Relaxed structures: Ag2In2SSe3

In Ag2In2SSe3, one S atom in 4 was replaced by O, Cl or Sb. All runs used one cell of 32 atoms, in which the atoms and the lattice relaxed.

Ag2In2SSe3 (C2), relaxed in r2SCAN+D3(BJ):
{"group": "C2", "cell": {"a": 13.06, "b": 6.102, "c": 6.0, "beta": 117.14}, "sites": [["Ag", "4c", 0.1152, 0.9942, 0.8289], ["In", "4c", 0.1253, 0.4916, 0.3742], ["S", "2b", 0, 0.2698, 0.5], ["Se", "2a", 0, 0.7431, 0], ["Se", "4c", 0.2444, 0.2303, 0.2437]]}

O substituting for S in Ag2In2SSe3 (C2), 1 in 4, relaxed in r2SCAN:
32
Lattice="-2.6921 6.1273 5.3314 -2.6921 -6.1273 5.3314 12.9076 0 -0.0428" pbc="T T T"
Ag 10.841 -0.038 0.801
Se 2.558 1.366 1.245
In 6.854 -0.108 2.059
O 5.108 -1.11 2.644
S -1.346 1.57 2.666
In 3.362 -0.108 3.23
In 9.554 2.93 3.222
In 9.605 -3.111 3.354
Se 1.388 -1.648 3.93
Se 7.658 1.366 4.044
Ag 5.58 -2.924 4.098
Se 1.303 4.424 4.109
Ag -0.625 -0.038 4.488
Ag 5.68 3.051 4.453
Se 10.117 4.518 5.217
Se 3.813 -4.666 5.328
Se 3.71 1.461 5.292
Se -2.594 -1.609 5.403
Ag 1.843 -3.077 6.167
Ag 8.298 -0.108 6.249
Se 6.221 -1.703 6.511
Ag 1.944 3.203 6.522
Se -0.076 1.486 6.644
Se 6.135 4.479 6.689
In 4.374 -0.056 7.278
In -2.082 3.017 7.266
In -2.031 -3.198 7.398
S 2.416 -1.436 7.976
S -4.038 1.65 7.997
In 0.458 -0.056 8.673
Se 4.908 1.486 9.307
Ag -3.467 -0.108 9.702

O substituting for S in Ag2In2SSe3 (C2), 1 in 4, relaxed in PBEsol:
32
Lattice="-2.6645 6.0218 5.2725 -2.6645 -6.0218 5.2725 12.8887 0 0.0151" pbc="T T T"
Ag 10.849 -0.015 0.817
Se 2.586 1.359 1.229
In 6.861 -0.111 2.06
O 5.112 -1.127 2.644
S -1.332 1.499 2.636
In 3.364 -0.111 3.228
In 9.563 2.885 3.23
In 9.622 -3.071 3.36
Se 1.354 -1.603 3.934
Ag 5.588 -2.89 4.088
Se 7.638 1.359 4.059
Se 1.3 4.342 4.126
Ag -0.625 -0.015 4.471
Ag 5.687 3.006 4.473
Se 10.131 4.478 5.22
Se 3.834 -4.542 5.281
Se -2.572 -1.544 5.34
Se 3.725 1.48 5.28
Ag 1.873 -3.016 6.087
Ag 8.295 -0.098 6.175
Se 6.26 -1.68 6.434
Ag 1.972 3.131 6.472
Se -0.03 1.468 6.563
Se 6.206 4.418 6.627
In 4.4 -0.07 7.239
In -2.063 2.951 7.201
In -2.003 -3.137 7.33
S 2.448 -1.469 7.916
S -3.997 1.543 7.909
In 0.495 -0.07 8.594
Se 4.925 1.468 9.27
Ag -3.4 -0.098 9.658

O substituting for S in Ag2In2SSe3 (C2), 1 in 4, relaxed in r2SCAN+D3(BJ):
32
Lattice="-2.6804 6.1098 5.2847 -2.6804 -6.1098 5.2847 12.8037 0 -0.0664" pbc="T T T"
Ag 10.722 -0.064 0.827
Se 2.504 1.321 1.191
In 6.804 -0.102 2.023
O 5.062 -1.096 2.609
S -1.34 1.584 2.642
In 3.319 -0.102 3.196
In 9.456 2.923 3.184
In 9.503 -3.076 3.32
Se 1.401 -1.678 3.923
Ag 5.539 -2.919 4.019
Se 7.619 1.321 4.027
Se 1.301 4.401 4.08
Ag 5.652 3.005 4.312
Ag -0.598 -0.064 4.391
Se 10.019 4.542 5.138
Se 3.668 1.491 5.222
Se 3.775 -4.619 5.281
Se -2.576 -1.567 5.365
Ag 1.791 -3.105 6.191
Ag 8.22 -0.138 6.278
Se 6.142 -1.709 6.423
Se -0.096 1.475 6.55
Ag 1.904 3.191 6.484
Se 6.042 4.432 6.58
In 4.338 -0.029 7.191
In -2.06 3.034 7.183
In -2.013 -3.187 7.319
S 2.381 -1.393 7.894
S -4.021 1.699 7.927
In 0.424 -0.029 8.597
Se 4.859 1.475 9.238
Ag -3.458 -0.138 9.51

Cl substituting for S in Ag2In2SSe3 (C2), 1 in 4, relaxed in r2SCAN:
32
Lattice="-2.7601 6.1474 5.4257 -2.7601 -6.1474 5.4257 13.3078 0 -0.0067" pbc="T T T"
Ag 11.314 0.006 0.86
Se 2.573 1.456 1.353
In 7.435 -0.001 1.981
Cl 5.274 -1.371 2.71
S -1.38 1.636 2.713
In 9.965 -3.127 3.386
In 3.113 -0.001 3.438
In 9.958 3.031 3.395
Se 1.249 -1.67 4.106
Se 7.975 1.456 4.066
Se 1.26 4.552 4.057
Ag 5.958 3.105 4.492
Ag -0.766 0.006 4.559
Ag 5.954 -3.373 4.945
Se 3.763 -4.692 5.446
Se 10.551 -1.587 5.408
Se 4.025 1.455 5.399
Se -2.763 4.56 5.437
Ag 1.834 2.775 5.899
Ag 8.591 0.012 6.261
Ag 1.83 -3.042 6.353
Se 6.538 4.478 6.738
Se 6.527 -1.595 6.788
Se -0.204 1.44 6.792
In -2.17 -3.116 7.45
In 4.524 -0.067 7.473
In -2.177 3.02 7.459
S 2.514 -1.406 8.135
S -4.14 1.617 8.139
In 0.503 -0.067 8.797
Se 5.232 1.44 9.479
Ag -3.563 0.012 10.009

Cl substituting for S in Ag2In2SSe3 (C2), 1 in 4, relaxed in PBEsol:
32
Lattice="-2.7234 6.051 5.3589 -2.7234 -6.051 5.3589 13.2548 0 0.0564" pbc="T T T"
Ag 11.275 0.012 0.896
Se 2.593 1.442 1.314
In 7.405 0 2.003
Cl 5.266 -1.397 2.708
S -1.362 1.564 2.679
In 9.943 -3.079 3.403
In 3.126 0 3.412
In 9.935 2.981 3.403
Se 1.237 -1.634 4.095
Se 7.938 1.442 4.101
Se 1.249 4.484 4.061
Ag -0.744 0.012 4.519
Ag 5.959 3.072 4.502
Ag 5.951 -3.333 4.937
Se 3.768 -4.58 5.41
Se -2.719 -1.523 5.353
Se 4.04 1.471 5.364
Se -2.727 4.528 5.365
Ag 1.857 2.718 5.837
Ag 8.586 0.021 6.229
Ag 1.849 -2.979 6.272
Se 6.56 -1.567 6.714
Se -0.156 1.408 6.697
Se 6.571 4.417 6.679
In -2.127 -3.07 7.372
In 4.539 -0.076 7.416
In -2.135 2.972 7.371
S -4.085 1.549 8.038
S 2.542 -1.438 8.067
In 0.546 -0.076 8.717
Se 5.241 1.408 9.437
Ag -3.501 0.021 9.904

Cl substituting for S in Ag2In2SSe3 (C2), 1 in 4, relaxed in r2SCAN+D3(BJ):
32
Lattice="-2.7495 6.1164 5.3735 -2.7495 -6.1164 5.3735 13.2337 0 -0.0183" pbc="T T T"
Ag 11.237 -0.01 0.879
Se 2.545 1.42 1.331
In 7.405 -0.018 1.935
Cl 5.242 -1.392 2.678
S -1.375 1.645 2.687
In 9.903 -3.102 3.348
In 3.079 -0.018 3.421
In 9.887 3.02 3.351
Se 7.939 1.42 4.024
Se 1.271 4.516 4.04
Se 1.24 -1.693 4.1
Ag 5.933 3.061 4.367
Ag -0.752 -0.01 4.476
Ag 5.884 -3.314 4.783
Se 4.003 1.476 5.337
Se 3.732 -4.641 5.392
Se -2.745 -1.556 5.367
Se 10.479 4.561 5.362
Ag 1.851 2.802 5.946
Ag 8.52 -0.01 6.228
Ag 1.802 -3.055 6.362
Se 6.495 4.423 6.628
Se 6.464 -1.6 6.689
Se -0.215 1.437 6.698
In -2.152 -3.096 7.377
In 4.509 -0.043 7.392
In -2.168 3.014 7.381
S 2.493 -1.356 8.051
S -4.124 1.621 8.06
In 0.476 -0.043 8.71
Se 5.2 1.437 9.404
Ag -3.534 -0.01 9.874

Sb substituting for S in Ag2In2SSe3 (C2), 1 in 4, relaxed in r2SCAN:
32
Lattice="-2.7795 6.1129 5.383 -2.7795 -6.1129 5.383 13.4202 0 0.0025" pbc="T T T"
Ag 11.575 -0.011 0.911
Se 2.595 1.541 1.392
In 7.391 -0.122 2.072
Sb 5.32 -1.848 2.693
S -1.39 1.706 2.692
In 10.033 -3.101 3.307
In 3.249 -0.122 3.313
In 10.045 3.071 3.379
Se 8.046 1.541 3.993
Se 1.28 4.569 4.038
Se 1.178 -1.555 4.083
Ag -0.934 -0.011 4.474
Ag 5.935 3.062 4.581
Ag 6.096 -3.318 4.831
Se 3.942 1.443 5.344
Se 3.919 -4.669 5.425
Se 10.528 -1.573 5.363
Se -2.667 4.54 5.406
Ag 1.765 2.795 5.938
Ag 1.926 -3.051 6.187
Ag 8.595 0.108 6.172
Se 6.581 -1.544 6.73
Se -0.285 1.357 6.734
Se 6.683 4.558 6.685
In -2.183 -3.042 7.389
In 4.523 -0.062 7.392
In -2.172 3.012 7.462
S 2.541 -1.432 8.076
S -4.169 1.634 8.075
In 0.558 -0.062 8.76
Se 5.366 1.357 9.417
Ag -3.513 0.108 9.979

Sb substituting for S in Ag2In2SSe3 (C2), 1 in 4, relaxed in PBEsol:
32
Lattice="-2.7364 6.0109 5.3044 -2.7364 -6.0109 5.3044 13.4027 0 0.101" pbc="T T T"
Ag 11.555 -0.01 0.966
In 7.398 -0.114 2.114
Sb 5.333 -1.853 2.703
S -1.368 1.622 2.652
In 10.044 -3.05 3.348
In 3.268 -0.114 3.292
In 10.062 3.016 3.412
Se 8.038 1.527 4.049
Se 1.281 4.494 4.044
Se 1.194 -1.524 4.078
Ag -0.889 -0.01 4.44
Ag 5.961 3.027 4.588
Ag 6.121 -3.273 4.833
Se 3.981 1.461 5.309
Se -2.622 4.505 5.323
Se 3.949 -4.549 5.401
Se 10.552 -1.506 5.387
Ag 1.809 2.738 5.876
Ag 1.969 -2.984 6.122
Ag 8.63 0.113 6.166
Se -0.21 1.325 6.63
Se 6.736 4.487 6.632
Se -0.108 -4.484 6.66
Se 6.649 -1.517 6.666
In -2.132 -2.995 7.298
In 4.569 -0.073 7.338
In -2.114 2.961 7.362
S 2.597 -1.462 8.007
S -4.105 1.564 7.957
In 0.624 -0.073 8.676
Se 5.404 1.325 9.384
Ag -3.436 0.113 9.848

Sb substituting for S in Ag2In2SSe3 (C2), 1 in 4, relaxed in r2SCAN+D3(BJ):
32
Lattice="-2.766 6.085 5.34 -2.766 -6.085 5.34 13.3449 0 -0.0027" pbc="T T T"
Ag 11.519 -0.033 0.968
Se 2.577 1.53 1.372
In 7.343 -0.122 2.051
Sb 5.289 -1.853 2.669
S -1.383 1.736 2.67
In 9.962 -3.084 3.278
In 3.236 -0.122 3.287
In 9.973 3.078 3.35
Se 8.002 1.53 3.966
Se 1.28 4.548 4.027
Se 1.178 -1.552 4.064
Ag -0.94 -0.033 4.37
Ag 5.902 3.04 4.518
Ag 6.093 -3.332 4.777
Se 10.459 -1.544 5.311
Se 3.914 1.457 5.294
Se 3.899 -4.628 5.383
Se -2.646 4.541 5.367
Ag 1.72 2.753 5.901
Ag 8.534 0.108 6.142
Ag 1.911 -3.045 6.159
Se 6.635 4.533 6.614
Se 6.533 -1.537 6.651
Se -0.314 1.315 6.656
In -2.16 -3.007 7.327
In 4.496 -0.051 7.324
In -2.149 3.001 7.399
S 2.523 -1.414 8.009
S -4.149 1.644 8.01
In 0.551 -0.051 8.694
Se 5.361 1.315 9.361
Ag -3.487 0.108 9.875
